Relaxed structures from a DFT study of the reaction Br* + H* → HBr(g) (recombinative desorption) at neighbouring atoms of two dimers in one row (Ge-Br and Ge-H) on otherwise H-covered Si(001)-2×1

They can include metastable forms and reference structures, such as a clean host or a free molecule. Learned potentials proposed many of the starting structures, and made any amorphous part.

A slab (BrGe2H47Si110), relaxed in r2SCAN+rVV10 with the first 64 atoms held:
160
Lattice="15.3748 0 0 0 15.3748 0 0 0 25" pbc="T T F"
H 1.922 0.789 6
H 5.766 0.789 6
H 9.609 0.789 6
H 13.453 0.789 6
H 1.922 3.055 6
H 5.766 3.055 6
H 9.609 3.055 6
H 13.453 3.055 6
H 1.922 4.633 6
H 5.766 4.633 6
H 9.609 4.633 6
H 13.453 4.633 6
H 1.922 6.899 6
H 5.766 6.899 6
H 9.609 6.899 6
H 13.453 6.899 6
H 1.922 8.476 6
H 5.766 8.476 6
H 9.609 8.476 6
H 13.453 8.476 6
H 1.922 10.742 6
H 5.766 10.742 6
H 9.609 10.742 6
H 13.453 10.742 6
H 1.922 12.32 6
H 5.766 12.32 6
H 9.609 12.32 6
H 13.453 12.32 6
H 1.922 14.586 6
H 5.766 14.586 6
H 9.609 14.586 6
H 13.453 14.586 6
Si 1.922 1.922 6.968
Si 5.766 1.922 6.968
Si 9.609 1.922 6.968
Si 13.453 1.922 6.968
Si 1.922 5.766 6.968
Si 5.766 5.766 6.968
Si 9.609 5.766 6.968
Si 13.453 5.766 6.968
Si 1.922 9.609 6.968
Si 5.766 9.609 6.968
Si 9.609 9.609 6.968
Si 13.453 9.609 6.968
Si 1.922 13.453 6.968
Si 5.766 13.453 6.968
Si 9.609 13.453 6.968
Si 13.453 13.453 6.968
Si 0 1.922 8.327
Si 3.844 1.922 8.327
Si 7.687 1.922 8.327
Si 11.531 1.922 8.327
Si 0 5.766 8.327
Si 3.844 5.766 8.327
Si 7.687 5.766 8.327
Si 11.531 5.766 8.327
Si 0 9.609 8.327
Si 3.844 9.609 8.327
Si 7.687 9.609 8.327
Si 11.531 9.609 8.327
Si 0 13.453 8.327
Si 3.844 13.453 8.327
Si 7.687 13.453 8.327
Si 11.531 13.453 8.327
Si 3.876 0 9.684
Si 7.655 0 9.685
Si 11.565 0 9.683
Si 15.342 0 9.684
Si 3.874 3.842 9.681
Si 7.655 3.844 9.685
Si 11.566 3.843 9.683
Si 15.343 3.843 9.683
Si 3.875 7.687 9.684
Si 7.655 7.688 9.685
Si 11.564 7.687 9.685
Si 15.342 7.687 9.684
Si 3.874 11.532 9.683
Si 7.655 11.531 9.686
Si 11.563 11.531 9.685
Si 15.342 11.532 9.684
Si 1.922 0 10.959
Si 9.612 0 10.958
Si 1.922 3.844 10.959
Si 9.613 3.842 10.957
Si 1.922 7.687 10.96
Si 9.609 7.688 10.962
Si 1.921 11.531 10.959
Si 9.61 11.532 10.962
Si 5.764 0.001 11.125
Si 13.454 0.001 11.125
Si 5.761 3.839 11.12
Si 13.455 3.842 11.124
Si 5.765 7.686 11.125
Si 13.454 7.686 11.126
Si 5.762 11.536 11.123
Si 13.454 11.533 11.125
Si 1.922 1.922 12.274
Si 9.61 1.922 12.274
Si 1.922 5.765 12.276
Si 9.614 5.764 12.276
Si 1.922 9.609 12.275
Si 9.613 9.609 12.281
Si 1.921 13.453 12.275
Si 9.609 13.455 12.278
Si 5.764 1.922 12.528
Si 13.454 1.922 12.528
Si 5.752 5.759 12.52
Si 13.457 5.762 12.526
Si 5.75 9.612 12.52
Si 13.457 9.611 12.525
Si 5.762 13.456 12.528
Si 13.453 13.455 12.527
Si 7.782 5.712 13.746
Si 7.779 9.636 13.746
Si 0.11 1.922 13.768
Si 3.733 1.922 13.769
Si 7.796 1.922 13.765
Si 11.422 1.922 13.768
Si 0.111 5.765 13.769
Si 3.731 5.766 13.774
Si 11.431 5.758 13.771
Si 0.11 9.609 13.768
Si 3.73 9.609 13.773
Si 11.432 9.613 13.773
Si 0.109 13.453 13.768
Si 3.732 13.453 13.769
Si 7.793 13.479 13.764
Si 11.424 13.456 13.77
Ge 8.415 7.675 14.949
Si 0.717 0 14.988
Si 3.125 0.001 14.989
Si 8.404 0.011 14.989
Si 10.812 0.003 14.99
Si 0.717 3.843 14.989
Si 3.126 3.843 14.992
Si 8.405 3.828 14.998
Si 10.813 3.84 14.993
Si 0.719 7.687 14.988
Si 3.128 7.687 14.996
Si 10.869 7.684 14.998
Si 0.717 11.531 14.988
Si 3.125 11.532 14.991
Ge 8.4 11.546 15.035
Si 10.846 11.534 15.001
H 0.18 0 16.381
H 3.661 0.001 16.382
H 7.865 0.008 16.381
H 11.349 0.005 16.383
H 0.179 3.843 16.381
H 3.662 3.842 16.384
H 7.858 3.84 16.385
H 11.352 3.84 16.385
H 0.178 7.687 16.38
H 3.66 7.688 16.389
H 11.358 7.683 16.406
H 0.179 11.531 16.381
H 3.661 11.533 16.384
H 11.393 11.535 16.389
H 7.837 11.533 16.46
Br 7.518 7.678 17.12

A slab (Ge2H46Si110), relaxed in r2SCAN+rVV10 with the first 64 atoms held:
158
Lattice="15.3748 0 0 0 15.3748 0 0 0 25" pbc="T T F"
H 1.922 0.789 6
H 5.766 0.789 6
H 9.609 0.789 6
H 13.453 0.789 6
H 1.922 3.055 6
H 5.766 3.055 6
H 9.609 3.055 6
H 13.453 3.055 6
H 1.922 4.633 6
H 5.766 4.633 6
H 9.609 4.633 6
H 13.453 4.633 6
H 1.922 6.899 6
H 5.766 6.899 6
H 9.609 6.899 6
H 13.453 6.899 6
H 1.922 8.476 6
H 5.766 8.476 6
H 9.609 8.476 6
H 13.453 8.476 6
H 1.922 10.742 6
H 5.766 10.742 6
H 9.609 10.742 6
H 13.453 10.742 6
H 1.922 12.32 6
H 5.766 12.32 6
H 9.609 12.32 6
H 13.453 12.32 6
H 1.922 14.586 6
H 5.766 14.586 6
H 9.609 14.586 6
H 13.453 14.586 6
Si 1.922 1.922 6.968
Si 5.766 1.922 6.968
Si 9.609 1.922 6.968
Si 13.453 1.922 6.968
Si 1.922 5.766 6.968
Si 5.766 5.766 6.968
Si 9.609 5.766 6.968
Si 13.453 5.766 6.968
Si 1.922 9.609 6.968
Si 5.766 9.609 6.968
Si 9.609 9.609 6.968
Si 13.453 9.609 6.968
Si 1.922 13.453 6.968
Si 5.766 13.453 6.968
Si 9.609 13.453 6.968
Si 13.453 13.453 6.968
Si 0 1.922 8.327
Si 3.844 1.922 8.327
Si 7.687 1.922 8.327
Si 11.531 1.922 8.327
Si 0 5.766 8.327
Si 3.844 5.766 8.327
Si 7.687 5.766 8.327
Si 11.531 5.766 8.327
Si 0 9.609 8.327
Si 3.844 9.609 8.327
Si 7.687 9.609 8.327
Si 11.531 9.609 8.327
Si 0 13.453 8.327
Si 3.844 13.453 8.327
Si 7.687 13.453 8.327
Si 11.531 13.453 8.327
Si 3.875 0.001 9.682
Si 7.656 -0.001 9.684
Si 11.568 0 9.681
Si 15.344 0.001 9.682
Si 3.875 3.843 9.681
Si 7.656 3.844 9.684
Si 11.567 3.844 9.681
Si 15.344 3.843 9.682
Si 3.875 7.687 9.683
Si 7.657 7.689 9.688
Si 11.559 7.689 9.689
Si 15.341 7.687 9.683
Si 3.875 11.531 9.683
Si 7.657 11.53 9.688
Si 11.559 11.529 9.689
Si 15.341 11.532 9.683
Si 1.922 0 10.957
Si 9.613 0.001 10.954
Si 1.922 3.843 10.957
Si 9.613 3.843 10.954
Si 1.921 7.687 10.957
Si 9.605 7.694 10.975
Si 1.921 11.532 10.957
Si 9.605 11.526 10.975
Si 5.763 0.003 11.12
Si 13.457 0.002 11.121
Si 5.763 3.84 11.12
Si 13.456 3.841 11.121
Si 5.764 7.685 11.125
Si 13.454 7.686 11.124
Si 5.764 11.533 11.125
Si 13.453 11.533 11.124
Si 1.922 1.922 12.273
Si 9.612 1.922 12.268
Si 1.921 5.765 12.273
Si 9.614 5.765 12.277
Si 1.919 9.609 12.272
Si 9.615 9.61 12.317
Si 1.921 13.453 12.273
Si 9.614 13.453 12.277
Si 5.764 1.922 12.525
Si 13.454 1.922 12.525
Si 5.758 5.76 12.521
Si 13.457 5.76 12.522
Si 5.749 9.609 12.523
Si 13.46 9.609 12.522
Si 5.758 13.458 12.521
Si 13.457 13.458 12.522
Si 0.109 1.922 13.766
Si 3.735 1.922 13.767
Si 7.798 1.922 13.758
Si 11.423 1.922 13.763
Si 7.785 5.728 13.752
Si 0.109 5.764 13.766
Si 3.732 5.764 13.767
Si 11.432 5.759 13.765
Si 0.11 9.609 13.767
Si 3.726 9.609 13.768
Si 7.756 9.61 13.783
Si 11.45 9.61 13.786
Si 0.109 13.454 13.766
Si 3.732 13.454 13.767
Si 7.785 13.49 13.752
Si 11.432 13.46 13.765
Si 0.717 0.001 14.987
Si 3.125 0.001 14.987
Si 8.405 0.014 14.983
Si 10.813 0.003 14.986
Si 0.717 3.843 14.987
Si 3.125 3.843 14.987
Si 8.406 3.829 14.983
Si 10.813 3.84 14.986
Si 0.716 7.686 14.986
Si 3.125 7.686 14.987
Ge 8.408 7.666 14.998
Si 10.864 7.68 14.993
Si 0.716 11.532 14.986
Si 3.125 11.533 14.987
Si 10.864 11.539 14.993
Ge 8.409 11.553 14.999
H 0.181 0 16.38
H 3.661 0.001 16.381
H 7.865 0.01 16.375
H 11.348 0.006 16.38
H 0.181 3.843 16.38
H 3.662 3.844 16.381
H 7.865 3.833 16.374
H 11.349 3.838 16.38
H 0.181 7.686 16.379
H 3.66 7.688 16.38
H 11.397 7.666 16.386
H 0.18 11.531 16.379
H 3.66 11.532 16.38
H 11.399 11.553 16.386

A slab (Ge2H46Si110), relaxed in r2SCAN+rVV10 with the first 64 atoms held:
158
Lattice="15.3748 0 0 0 15.3748 0 0 0 25" pbc="T T F"
H 1.922 0.789 6
H 5.766 0.789 6
H 9.609 0.789 6
H 13.453 0.789 6
H 1.922 3.055 6
H 5.766 3.055 6
H 9.609 3.055 6
H 13.453 3.055 6
H 1.922 4.633 6
H 5.766 4.633 6
H 9.609 4.633 6
H 13.453 4.633 6
H 1.922 6.899 6
H 5.766 6.899 6
H 9.609 6.899 6
H 13.453 6.899 6
H 1.922 8.476 6
H 5.766 8.476 6
H 9.609 8.476 6
H 13.453 8.476 6
H 1.922 10.742 6
H 5.766 10.742 6
H 9.609 10.742 6
H 13.453 10.742 6
H 1.922 12.32 6
H 5.766 12.32 6
H 9.609 12.32 6
H 13.453 12.32 6
H 1.922 14.586 6
H 5.766 14.586 6
H 9.609 14.586 6
H 13.453 14.586 6
Si 1.922 1.922 6.968
Si 5.766 1.922 6.968
Si 9.609 1.922 6.968
Si 13.453 1.922 6.968
Si 1.922 5.766 6.968
Si 5.766 5.766 6.968
Si 9.609 5.766 6.968
Si 13.453 5.766 6.968
Si 1.922 9.609 6.968
Si 5.766 9.609 6.968
Si 9.609 9.609 6.968
Si 13.453 9.609 6.968
Si 1.922 13.453 6.968
Si 5.766 13.453 6.968
Si 9.609 13.453 6.968
Si 13.453 13.453 6.968
Si 0 1.922 8.327
Si 3.844 1.922 8.327
Si 7.687 1.922 8.327
Si 11.531 1.922 8.327
Si 0 5.766 8.327
Si 3.844 5.766 8.327
Si 7.687 5.766 8.327
Si 11.531 5.766 8.327
Si 0 9.609 8.327
Si 3.844 9.609 8.327
Si 7.687 9.609 8.327
Si 11.531 9.609 8.327
Si 0 13.453 8.327
Si 3.844 13.453 8.327
Si 7.687 13.453 8.327
Si 11.531 13.453 8.327
Si 3.88 0 9.686
Si 7.656 0 9.685
Si 11.566 0.001 9.682
Si 15.343 0 9.683
Si 3.87 3.842 9.676
Si 7.653 3.844 9.68
Si 11.571 3.844 9.679
Si 15.345 3.843 9.68
Si 3.879 7.69 9.684
Si 7.659 7.69 9.687
Si 11.568 7.689 9.684
Si 15.344 7.688 9.682
Si 3.871 11.534 9.681
Si 7.65 11.527 9.691
Si 11.548 11.522 9.701
Si 15.338 11.533 9.682
Si 9.613 3.824 10.946
Si 1.923 -0.001 10.956
Si 1.922 3.843 10.957
Si 1.924 7.691 10.958
Si 9.615 7.696 10.964
Si 1.918 11.536 10.956
Si 9.588 11.518 10.995
Si 9.613 15.358 10.955
Si 5.757 3.834 11.11
Si 13.46 3.838 11.12
Si 5.77 7.702 11.126
Si 13.457 7.694 11.125
Si 5.754 11.55 11.123
Si 13.452 11.539 11.126
Si 5.769 15.37 11.13
Si 13.455 15.372 11.123
Si 9.638 5.76 12.25
Si 1.923 1.921 12.272
Si 9.612 1.91 12.268
Si 1.924 5.767 12.269
Si 1.921 9.614 12.271
Si 9.619 9.578 12.349
Si 1.924 13.455 12.276
Si 9.596 13.45 12.292
Si 5.766 1.924 12.524
Si 13.455 1.919 12.524
Si 5.737 5.76 12.493
Si 13.473 5.762 12.511
Si 5.752 9.63 12.523
Si 13.463 9.62 12.525
Si 5.79 13.459 12.545
Si 13.442 13.458 12.533
Si 7.768 5.709 13.703
Si 0.111 1.921 13.765
Si 3.736 1.921 13.765
Si 7.799 1.924 13.761
Si 11.424 1.912 13.762
Si 0.116 5.766 13.766
Si 3.73 5.765 13.768
Si 11.451 5.755 13.752
Si 0.114 9.616 13.767
Si 3.728 9.622 13.767
Si 11.465 9.666 13.804
Si 7.728 9.831 13.83
Si 7.813 13.417 13.8
Si 11.413 13.439 13.774
Si 0.106 13.456 13.763
Si 3.743 13.455 13.762
Ge 8.49 7.764 14.622
Si 0.719 -0.001 14.985
Si 0.719 3.843 14.985
Si 3.127 3.841 14.985
Si 8.425 3.842 14.978
Si 10.83 3.843 14.978
Si 0.722 7.692 14.982
Si 3.131 7.694 14.982
Si 10.907 7.7 14.952
Si 0.718 11.539 14.988
Si 3.126 11.542 14.99
Si 10.778 11.555 15.033
Si 3.128 15.373 14.985
Si 8.392 15.373 14.975
Si 10.802 15.369 14.983
Ge 8.289 11.609 15.372
H 0.184 0.003 16.379
H 3.663 0.003 16.379
H 7.868 0.025 16.374
H 11.342 0.01 16.376
H 0.183 3.846 16.378
H 3.664 3.847 16.379
H 7.872 3.882 16.363
H 11.357 3.853 16.375
H 11.246 7.647 16.403
H 0.19 7.687 16.378
H 3.666 7.69 16.376
H 0.178 11.534 16.38
H 3.663 11.534 16.383
H 11.461 11.56 16.362

A slab (Ge2H46Si110), relaxed in r2SCAN+rVV10 with the first 64 atoms held:
158
Lattice="15.3748 0 0 0 15.3748 0 0 0 25" pbc="T T F"
H 1.922 0.789 6
H 5.766 0.789 6
H 9.609 0.789 6
H 13.453 0.789 6
H 1.922 3.055 6
H 5.766 3.055 6
H 9.609 3.055 6
H 13.453 3.055 6
H 1.922 4.633 6
H 5.766 4.633 6
H 9.609 4.633 6
H 13.453 4.633 6
H 1.922 6.899 6
H 5.766 6.899 6
H 9.609 6.899 6
H 13.453 6.899 6
H 1.922 8.476 6
H 5.766 8.476 6
H 9.609 8.476 6
H 13.453 8.476 6
H 1.922 10.742 6
H 5.766 10.742 6
H 9.609 10.742 6
H 13.453 10.742 6
H 1.922 12.32 6
H 5.766 12.32 6
H 9.609 12.32 6
H 13.453 12.32 6
H 1.922 14.586 6
H 5.766 14.586 6
H 9.609 14.586 6
H 13.453 14.586 6
Si 1.922 1.922 6.968
Si 5.766 1.922 6.968
Si 9.609 1.922 6.968
Si 13.453 1.922 6.968
Si 1.922 5.766 6.968
Si 5.766 5.766 6.968
Si 9.609 5.766 6.968
Si 13.453 5.766 6.968
Si 1.922 9.609 6.968
Si 5.766 9.609 6.968
Si 9.609 9.609 6.968
Si 13.453 9.609 6.968
Si 1.922 13.453 6.968
Si 5.766 13.453 6.968
Si 9.609 13.453 6.968
Si 13.453 13.453 6.968
Si 0 1.922 8.327
Si 3.844 1.922 8.327
Si 7.687 1.922 8.327
Si 11.531 1.922 8.327
Si 0 5.766 8.327
Si 3.844 5.766 8.327
Si 7.687 5.766 8.327
Si 11.531 5.766 8.327
Si 0 9.609 8.327
Si 3.844 9.609 8.327
Si 7.687 9.609 8.327
Si 11.531 9.609 8.327
Si 0 13.453 8.327
Si 3.844 13.453 8.327
Si 7.687 13.453 8.327
Si 11.531 13.453 8.327
Si 3.87 0.002 9.676
Si 7.653 0 9.68
Si 11.572 -0.001 9.679
Si 15.345 0.001 9.68
Si 3.88 3.843 9.685
Si 7.656 3.844 9.685
Si 11.566 3.843 9.682
Si 15.343 3.843 9.683
Si 3.871 7.685 9.681
Si 7.649 7.691 9.691
Si 11.549 7.696 9.701
Si 15.338 7.686 9.682
Si 3.879 11.529 9.684
Si 7.659 11.529 9.686
Si 11.57 11.529 9.683
Si 15.345 11.531 9.682
Si 9.613 0.02 10.946
Si 1.922 0.001 10.958
Si 1.924 3.844 10.957
Si 9.613 3.859 10.954
Si 1.918 7.682 10.956
Si 9.587 7.698 10.995
Si 1.924 11.528 10.958
Si 9.617 11.522 10.961
Si 5.757 0.011 11.11
Si 13.461 0.005 11.12
Si 5.768 3.847 11.129
Si 13.455 3.846 11.123
Si 5.754 7.668 11.123
Si 13.453 7.679 11.126
Si 5.77 11.517 11.125
Si 13.459 11.525 11.125
Si 9.641 13.458 12.247
Si 1.924 1.923 12.273
Si 9.612 1.934 12.269
Si 1.924 5.763 12.276
Si 9.597 5.766 12.291
Si 1.921 9.604 12.271
Si 9.623 9.641 12.345
Si 1.924 13.452 12.27
Si 5.766 1.92 12.524
Si 13.456 1.924 12.524
Si 5.789 5.758 12.544
Si 13.444 5.76 12.533
Si 5.752 9.589 12.523
Si 13.466 9.599 12.524
Si 5.737 13.458 12.493
Si 13.475 13.456 12.511
Si 7.77 13.511 13.7
Si 0.111 1.923 13.766
Si 3.736 1.923 13.766
Si 7.799 1.92 13.761
Si 11.425 1.932 13.762
Si 0.106 5.763 13.765
Si 3.743 5.763 13.763
Si 7.812 5.797 13.797
Si 11.414 5.778 13.773
Si 7.731 9.388 13.825
Si 0.115 9.602 13.768
Si 3.729 9.597 13.767
Si 11.467 9.553 13.802
Si 0.118 13.452 13.767
Si 3.731 13.454 13.768
Si 11.453 13.465 13.75
Ge 8.493 11.455 14.617
Si 10.911 11.519 14.95
Si 0.72 0.001 14.986
Si 3.128 0.003 14.986
Si 8.427 0.002 14.977
Si 10.831 0.002 14.978
Si 0.72 3.844 14.986
Si 3.128 3.845 14.986
Si 8.393 3.844 14.975
Si 10.803 3.849 14.984
Si 0.719 7.68 14.989
Si 3.127 7.677 14.99
Si 10.783 7.664 15.03
Si 0.723 11.527 14.983
Si 3.133 11.525 14.982
Ge 8.294 7.607 15.365
H 0.184 3.84 16.38
H 3.663 3.841 16.38
H 7.869 3.818 16.374
H 11.342 3.835 16.376
H 0.18 7.684 16.381
H 3.664 7.685 16.383
H 11.463 7.661 16.361
H 0.192 11.531 16.378
H 3.668 11.529 16.375
H 11.248 11.571 16.402
H 7.872 15.333 16.361
H 0.184 15.371 16.379
H 3.665 15.373 16.379
H 11.358 15.365 16.374
